Relaxed point defects in Sb2LiZnLa3SrO12 (R3)

Each is one defect in a periodic cell, named by the atoms that it adds and removes. Nearby atoms may have rearranged, and its site needn't be the most stable one. Unless it was free, the lattice is the bulk crystal's, which may come from another functional.

One O vacancy (La9Li3O35Sb6Sr3Zn3, charge +2), loosely relaxed in r2SCAN:
59
Lattice="-2.8459 -1.6431 -9.0702 -8.5376 -4.9292 0 -8.5376 4.9292 0" pbc="T T T"
Sb -8.59 -1.633 -9.068
Sb -14.251 -1.631 -9.015
Sb -11.349 3.25 -9.01
O -4.366 -0.623 -8.516
O -10.158 -5.319 -8.159
O -15.892 -0.945 -8.162
Sr -5.714 -3.241 -8.124
O -10.177 -1.066 -8.04
O -12.996 -0.451 -8.014
O -7.329 -0.515 -7.98
Sr -11.47 -3.24 -7.893
Sr -8.46 1.669 -7.893
O -8.204 -3.106 -7.823
O -11.046 1.889 -7.7
O -14.08 -3.007 -7.615
Zn -8.55 -4.922 -6.87
Zn -11.386 -0.026 -6.775
Zn -5.641 0 -6.847
O -5.893 -1.883 -5.924
La -8.404 -1.683 -5.755
O -12.47 -4.524 -5.7
O -17.429 -1.773 -5.716
O -9.685 -3.752 -5.569
O -11.742 -1.752 -5.587
O -15.372 0.345 -5.576
O -9.639 0.378 -5.606
La -14.195 -1.75 -5.496
O -6.892 0.948 -5.436
O -12.48 1.034 -5.426
La -11.367 3.203 -5.429
Sb -14.191 1.596 -4.575
Sb -11.334 -3.363 -4.524
Sb -8.532 1.595 -4.511
O -7.313 -2.721 -3.641
O -12.974 -2.934 -3.469
O -4.57 -2.111 -3.463
La -17.009 -0.045 -3.517
O -2.395 -0.033 -3.452
O -10.142 2.121 -3.504
O -7.325 2.806 -3.508
La -11.372 -0.056 -3.31
La -5.773 -0.038 -3.281
O -13.839 0.127 -3.299
O -10.278 -2.3 -3.214
O -8.243 0.174 -3.189
Li -8.538 -1.514 -2.339
Li -11.335 3.288 -2.253
Li -14.299 -1.627 -2.233
O -15.75 -0.094 -1.38
O -11.638 1.453 -1.288
La -11.618 -3.262 -1.232
O -6.838 -1.18 -1.156
O -6.113 1.537 -1.207
La -14.103 1.681 -1.16
O -12.597 -1.15 -1.056
O -4.189 -0.481 -1.145
La -8.628 1.505 -1.088
O -9.849 -0.66 -0.97
O -9.643 3.758 -1.049

One O vacancy (La9Li3O35Sb6Sr3Zn3), loosely relaxed in r2SCAN:
59
Lattice="-2.8459 -1.6431 -9.0702 -8.5376 -4.9292 0 -8.5376 4.9292 0" pbc="T T T"
Sb -11.379 3.281 -9.054
Sb -8.499 -1.637 -8.986
Sr -14.217 1.618 -8.215
O -13.879 -3.3 -8.076
Sr -11.369 -3.285 -8.083
O -13.03 -0.536 -7.976
Sr -8.51 1.625 -8.024
O -10.967 1.665 -7.978
O -10.213 -5.491 -7.896
O -15.717 -1.216 -7.897
O -10.106 -1.17 -7.938
O -8.151 -3.206 -7.841
O -4.364 -1.261 -7.801
O -7.374 -0.616 -7.685
Zn -17.069 -0.048 -6.881
Zn -5.632 0.063 -6.888
Zn -11.382 -0.033 -6.828
O -8.925 3.048 -5.774
O -11.896 -1.798 -5.736
La -11.333 3.237 -5.687
O -9.839 -3.777 -5.643
La -8.576 -1.741 -5.642
La -14.31 -1.624 -5.636
O -15.605 0.298 -5.503
O -9.667 0.325 -5.53
O -4.098 0.344 -5.521
O -12.429 1.104 -5.525
O -6.838 1.076 -5.499
Sb -5.743 -3.142 -4.727
Sb -11.43 -3.304 -4.563
Sb -8.515 1.593 -4.513
O -7.362 -2.746 -3.477
O -10.28 -2.085 -3.488
O -13.899 0.25 -3.476
O -10.125 2.114 -3.486
O -7.369 2.829 -3.463
O -12.968 -2.806 -3.414
O -4.585 -2.055 -3.402
La -11.443 0.066 -3.403
La -8.48 -4.888 -3.346
O -2.409 0.154 -3.346
La -5.672 0.066 -3.245
O -8.083 0.168 -3.245
Li -14.244 -1.597 -2.253
Li -8.553 -1.582 -2.29
Li -2.814 -1.595 -2.311
La -5.692 -3.266 -1.363
La -11.359 -3.176 -1.267
O -12.529 -1.062 -1.237
O -15.542 -0.35 -1.203
O -9.821 -0.386 -1.17
O -11.824 1.585 -1.169
O -9.001 -3.352 -1.086
O -6.748 -1.126 -1.119
O -4.074 -0.324 -1.059
La -8.51 1.645 -1.127
O -6.046 1.58 -1.065
O -9.659 3.774 -1.128
Sb -11.381 0.015 -0.035

One O vacancy (La9Li3O35Sb6Sr3Zn3, charge +1, atomic moments summing to 0.7 μB), loosely relaxed in r2SCAN:
59
Lattice="-2.8459 -1.6431 -9.0702 -8.5376 -4.9292 0 -8.5376 4.9292 0" pbc="T T T"
Sb -8.575 -1.629 -9.057
Sb -14.223 -1.635 -9.023
O -4.538 -0.814 -8.295
O -15.877 -0.943 -8.188
O -10.158 -5.316 -8.077
Sr -5.657 -3.187 -8.091
O -10.21 -1.059 -8.085
Sr -8.586 1.736 -8.065
O -12.998 -0.417 -8.043
Sr -11.452 -3.235 -7.886
O -7.419 -0.449 -7.947
O -8.192 -3.068 -7.768
O -11.161 1.959 -7.791
O -14.019 -2.981 -7.606
Zn -8.52 -4.915 -6.861
Zn -11.393 0.016 -6.821
Zn -5.7 0.023 -6.846
O -5.995 -1.859 -5.818
O -17.417 -1.8 -5.774
O -12.466 -4.505 -5.684
La -8.435 -1.686 -5.713
O -9.655 0.381 -5.65
O -11.725 -1.74 -5.594
O -15.377 0.335 -5.559
La -11.359 3.225 -5.558
O -9.677 -3.773 -5.527
La -14.19 -1.75 -5.492
O -12.514 1.076 -5.479
O -6.85 0.958 -5.411
Sb -8.532 1.588 -4.556
Sb -11.337 -3.356 -4.511
Sb -14.202 1.585 -4.545
O -10.153 2.132 -3.579
O -12.976 -2.919 -3.464
O -7.307 -2.828 -3.522
O -7.355 2.8 -3.515
O -4.573 -2.127 -3.442
La -17.029 -0.068 -3.42
O -2.41 -0.002 -3.411
La -11.351 -0.041 -3.332
La -5.752 -0.045 -3.272
O -13.798 0.086 -3.323
O -10.27 -2.261 -3.241
O -8.255 0.148 -3.239
Li -8.519 -1.528 -2.295
Li -11.336 3.27 -2.279
Li -14.26 -1.663 -2.215
O -11.641 1.421 -1.324
La -11.505 -3.298 -1.2
O -15.49 -0.427 -1.175
O -6.123 1.497 -1.24
La -14.125 1.617 -1.176
O -9.638 3.738 -1.17
O -12.52 -1.2 -1.057
O -6.789 -1.211 -1.141
O -4.144 -0.455 -1.097
La -8.603 1.56 -1.118
O -9.802 -0.655 -0.958
Sb -8.538 -4.841 -0.071

One O vacancy (La9Li3O35Sb6Sr3Zn3, charge +2), relaxed in HSE06:
59
Lattice="-2.8459 -1.6431 -9.0702 -8.5376 -4.9292 0 -8.5376 4.9292 0" pbc="T T T"
Sb -14.249 -1.63 -9.018
Sb -11.346 3.243 -9.002
O -4.366 -0.632 -8.547
O -10.176 -5.319 -8.157
O -15.89 -0.955 -8.171
Sr -5.716 -3.241 -8.12
O -10.173 -1.079 -8.044
O -7.346 -0.506 -7.987
O -13.011 -0.448 -8.02
Sr -11.471 -3.24 -7.894
Sr -8.461 1.672 -7.886
O -8.198 -3.093 -7.826
O -11.032 1.896 -7.697
O -14.068 -2.997 -7.622
Zn -8.551 -4.921 -6.873
Zn -5.639 0.003 -6.85
Zn -11.386 -0.031 -6.77
O -5.909 -1.89 -5.916
La -8.396 -1.691 -5.758
O -12.444 -4.539 -5.694
O -17.436 -1.784 -5.708
O -9.686 -3.737 -5.556
O -11.757 -1.763 -5.577
O -15.35 0.336 -5.571
O -9.621 0.359 -5.591
La -14.188 -1.761 -5.501
O -6.888 0.973 -5.432
O -12.488 1.055 -5.423
La -11.353 3.192 -5.411
Sb -14.195 1.6 -4.57
Sb -11.334 -3.365 -4.52
Sb -8.53 1.593 -4.511
O -7.315 -2.74 -3.646
O -12.97 -2.952 -3.47
O -4.584 -2.1 -3.468
La -17.003 -0.039 -3.522
O -10.137 2.102 -3.506
O -7.344 2.818 -3.516
O -2.375 -0.023 -3.45
La -11.378 -0.047 -3.303
La -5.779 -0.03 -3.275
O -13.824 0.141 -3.299
O -10.299 -2.287 -3.218
O -8.226 0.183 -3.193
Li -8.538 -1.508 -2.346
Li -11.33 3.289 -2.251
Li -14.303 -1.624 -2.238
O -15.77 -0.07 -1.378
O -11.658 1.445 -1.286
La -11.626 -3.268 -1.241
O -6.821 -1.186 -1.152
O -6.129 1.528 -1.205
La -14.115 1.677 -1.173
O -4.195 -0.465 -1.142
La -8.626 1.499 -1.099
O -12.583 -1.159 -1.05
O -9.848 -0.638 -0.973
O -9.618 3.747 -1.047
Sb -5.745 0.012 0.001

One O vacancy (La9Li3O35Sb6Sr3Zn3, charge +1, atomic moments summing to 0.6 μB), loosely relaxed in HSE06:
59
Lattice="-2.8459 -1.6431 -9.0702 -8.5376 -4.9292 0 -8.5376 4.9292 0" pbc="T T T"
Sb -8.578 -1.626 -9.06
Sb -14.221 -1.63 -9.027
O -4.531 -0.83 -8.308
O -15.875 -0.955 -8.197
O -10.183 -5.313 -8.074
Sr -5.661 -3.186 -8.089
O -10.204 -1.07 -8.085
Sr -8.586 1.739 -8.062
O -13.013 -0.412 -8.046
O -7.43 -0.445 -7.959
Sr -11.453 -3.227 -7.888
O -8.188 -3.058 -7.776
O -11.147 1.961 -7.788
O -14.009 -2.971 -7.614
Zn -8.521 -4.915 -6.865
Zn -11.395 0.011 -6.815
Zn -5.7 0.024 -6.848
O -6.011 -1.865 -5.809
O -17.426 -1.813 -5.771
O -12.445 -4.521 -5.673
La -8.431 -1.693 -5.719
O -11.745 -1.752 -5.588
O -15.354 0.324 -5.554
O -9.639 0.364 -5.634
La -11.343 3.215 -5.554
O -9.679 -3.757 -5.517
La -14.188 -1.761 -5.493
O -12.521 1.098 -5.475
O -6.854 0.984 -5.41
Sb -8.535 1.588 -4.555
Sb -11.339 -3.354 -4.51
Sb -14.207 1.589 -4.543
O -10.151 2.111 -3.577
O -12.972 -2.935 -3.464
O -7.306 -2.849 -3.523
O -7.375 2.807 -3.52
O -4.593 -2.116 -3.445
La -17.028 -0.068 -3.424
O -2.392 0.015 -3.407
La -11.355 -0.036 -3.327
La -5.756 -0.032 -3.27
O -13.783 0.102 -3.324
O -10.289 -2.248 -3.246
O -8.236 0.159 -3.24
Li -8.519 -1.523 -2.3
Li -11.333 3.272 -2.281
Li -14.262 -1.659 -2.216
O -11.661 1.414 -1.323
La -11.505 -3.307 -1.21
O -15.497 -0.404 -1.174
O -6.138 1.486 -1.241
La -14.129 1.607 -1.182
O -9.612 3.735 -1.172
O -12.5 -1.211 -1.051
O -6.77 -1.22 -1.139
O -4.15 -0.44 -1.095
La -8.599 1.554 -1.118
O -9.8 -0.629 -0.96
Sb -8.534 -4.853 -0.059

One O vacancy (La9Li3O35Sb6Sr3Zn3), relaxed in HSE06:
59
Lattice="-2.8459 -1.6431 -9.0702 -8.5376 -4.9292 0 -8.5376 4.9292 0" pbc="T T T"
Sb -8.573 -1.647 -9.066
Sb -14.204 -1.651 -9.042
Sr -14.183 1.661 -8.078
Sr -8.627 1.714 -8.107
O -15.809 -1.136 -8.02
O -10.116 -1.112 -7.956
O -7.392 -0.446 -8.019
O -11.117 1.863 -8.023
O -10.198 -5.436 -7.859
O -13.835 -3.156 -7.857
Sr -11.357 -3.234 -7.921
O -4.491 -1.113 -7.925
O -13.058 -0.531 -7.886
O -8.147 -3.091 -7.802
Zn -8.502 -4.908 -6.85
Zn -5.743 0.024 -6.836
Zn -11.396 0.084 -6.846
La -2.853 -1.597 -5.901
La -8.546 -1.611 -5.721
O -9.687 0.512 -5.712
O -12.651 1.299 -5.674
O -12.506 -4.418 -5.631
O -17.514 -1.673 -5.572
La -14.155 -1.661 -5.632
O -15.378 0.403 -5.592
O -6.894 1.239 -5.607
O -9.727 -3.683 -5.525
O -11.72 -1.661 -5.511
O -6.19 -1.677 -5.531
Sb -8.531 1.616 -4.559
Sb -11.354 -3.312 -4.463
Sb -14.232 1.617 -4.525
O -13.712 0.025 -3.483
O -8.106 -0.02 -3.534
O -12.964 -2.92 -3.401
La -17.088 -0.107 -3.427
O -2.424 0.037 -3.392
O -10.05 1.95 -3.374
O -7.392 2.744 -3.42
O -7.263 -3.026 -3.341
O -4.62 -2.176 -3.346
La -11.334 -0.052 -3.273
La -5.694 -0.034 -3.338
O -10.266 -2.241 -3.202
Li -14.229 -1.666 -2.274
Li -8.481 -1.526 -2.311
Li -11.361 3.255 -2.318
O -15.443 -0.429 -1.164
O -11.771 1.48 -1.187
O -6.167 1.465 -1.221
La -14.18 1.578 -1.213
La -8.571 1.714 -1.16
O -9.683 3.741 -1.221
La -11.479 -3.336 -1.122
O -6.813 -1.253 -1.077
O -12.452 -1.198 -1.126
O -9.776 -0.411 -1.089
O -4.165 -0.416 -1.132
Sb -8.589 -4.742 -0.166
